Relaxed crystal structures

K6Cu2O5 (C2/m), relaxed in r2SCAN:
{"group": "C2/m", "cell": {"a": 6.654, "b": 11.602, "c": 6.482, "beta": 89.63}, "sites": [["K", "4g", 0, 0.2302, 0], ["K", "4h", 0, 0.2149, 0.5], ["K", "4i", 0.3485, 0, 0.6932], ["Cu", "4i", 0.2066, 0, 0.1913], ["O", "2a", 0, 0, 0], ["O", "8j", 0.1906, 0.3609, 0.7242]]}

CuFeO2 (I-42d), relaxed in r2SCAN:
{"group": "I-42d", "cell": {"a": 4.541, "c": 8.971}, "sites": [["Fe", "4a", 0, 0, 0], ["Cu", "4b", 0, 0, 0.5], ["O", "8d", 0.222, 0.25, 0.125]]}

CuFeO2 (P41212), relaxed in r2SCAN:
{"group": "P4_12_12", "cell": {"a": 5.478, "c": 6.567}, "sites": [["Fe", "4a", 0.156, 0.156, 0], ["Cu", "4a", 0.7478, 0.7478, 0], ["O", "8b", 0.3167, 0.2985, 0.7766]]}

CuFe2O4 (Imma), relaxed in r2SCAN:
{"group": "Imma", "cell": {"a": 5.771, "b": 5.744, "c": 8.838}, "sites": [["Fe", "4e", 0, 0.25, 0.889], ["Cu", "4b", 0, 0, 0.5], ["Fe", "4c", 0.25, 0.25, 0.25], ["O", "8h", 0, 0.4864, 0.2331], ["O", "8i", 0.2679, 0.25, 0.014]]}

CuFe3O6 (R32), relaxed in r2SCAN:
{"group": "R32", "cell": {"a": 5.003, "c": 27.351}, "sites": [["Fe", "6c", 0, 0, 0.0533], ["Cu", "6c", 0, 0, 0.2004], ["Fe", "6c", 0, 0, 0.3027], ["Fe", "6c", 0, 0, 0.4501], ["O", "9d", 0.3023, 0, 0], ["O", "18f", 0.6923, 0.0031, 0.2497], ["O", "9e", 0.3026, 0, 0.5]]}

CuFe3O6 (Pc), relaxed in r2SCAN:
{"group": "Pc", "cell": {"a": 7.351, "b": 4.981, "c": 5.393, "beta": 96.25}, "sites": [["Cu", "2a", 0.15, 0.25, 0.7], ["Fe", "2a", 0.3509, 0.2528, 0.2926], ["Fe", "2a", 0.6452, 0.2496, 0.7179], ["Fe", "2a", 0.8579, 0.2528, 0.2992], ["O", "2a", 0.2466, 0.5563, 0.5023], ["O", "2a", 0.4036, 0.0989, 0.6659], ["O", "2a", 0.0965, 0.0937, 0.3538], ["O", "2a", 0.7484, 0.9416, 0.5096], ["O", "2a", 0.594, 0.4031, 0.3523], ["O", "2a", 0.9011, 0.4019, 0.6586]]}

CuFeO2 (I-4m2), relaxed in r2SCAN:
{"group": "I-4m2", "cell": {"a": 3.158, "c": 11.185}, "sites": [["Fe", "2a", 0, 0, 0], ["Cu", "2c", 0, 0.5, 0.25], ["O", "4f", 0, 0.5, 0.089]]}

CuFe3O6 (R3), relaxed in r2SCAN:
{"group": "R3", "cell": {"a": 4.978, "c": 13.708}, "sites": [["Cu", "3a", 0, 0, 0.15], ["Fe", "3a", 0, 0, 0.3555], ["Fe", "3a", 0, 0, 0.644], ["Fe", "3a", 0, 0, 0.851], ["O", "9b", 0.3068, -0.0043, 0.2475], ["O", "9b", 0.6933, -0.0019, 0.7471]]}

CuFe3O6 (P21), relaxed in r2SCAN:
{"group": "P2_1", "cell": {"a": 7.374, "b": 4.998, "c": 5.381, "beta": 95.79}, "sites": [["Cu", "2a", 0.1493, 0.25, 0.4506], ["Fe", "2a", 0.3551, 0.2497, 0.0396], ["Fe", "2a", 0.6484, 0.2513, 0.4631], ["Fe", "2a", 0.856, 0.247, 0.0502], ["O", "2a", 0.2467, 0.5593, 0.2449], ["O", "2a", 0.4049, 0.098, 0.4084], ["O", "2a", 0.0997, 0.0881, 0.1056], ["O", "2a", 0.7504, 0.9485, 0.248], ["O", "2a", 0.595, 0.4065, 0.0952], ["O", "2a", 0.9024, 0.4054, 0.3906]]}
